Relaxed surfaces of Sc3HfB7Hg (P-3m1)

Miller indices refer to the conventional cell with roughly a = 3.2 Å, c = 31.9 Å. A slab's termination, or an adsorbate's site, needn't be the most stable one. Unless it was free, the lattice is the bulk crystal's, which may come from another functional.

A (0001) slab (14 B, 2 Hf, 2 Hg and 6 Sc atoms), relaxed in r2SCAN:
24
Lattice="3.1531 0 0 -1.5765 2.7306 0 0 0 44.3196" pbc="T T F"
Hg 1.577 0.91 7.441
Sc 0 0 9.941
B 1.577 0.91 11.624
B 0 1.82 11.619
Hf 0 0 13.369
B 1.577 0.91 15.11
B 0 1.82 15.112
Sc 0 0 16.874
B 1.577 0.91 18.639
B 0 1.82 18.639
Sc 0 0 20.396
B 1.577 0.91 22.16
B 0 1.82 22.16
Sc 0 0 23.924
B 1.577 0.91 25.681
B 0 1.82 25.681
Sc 0 0 27.446
B 1.577 0.91 29.207
B 0 1.82 29.209
Hf 0 0 30.951
B 1.577 0.91 32.701
B 0 1.82 32.695
Sc 0 0 34.379
Hg 0 1.82 36.879
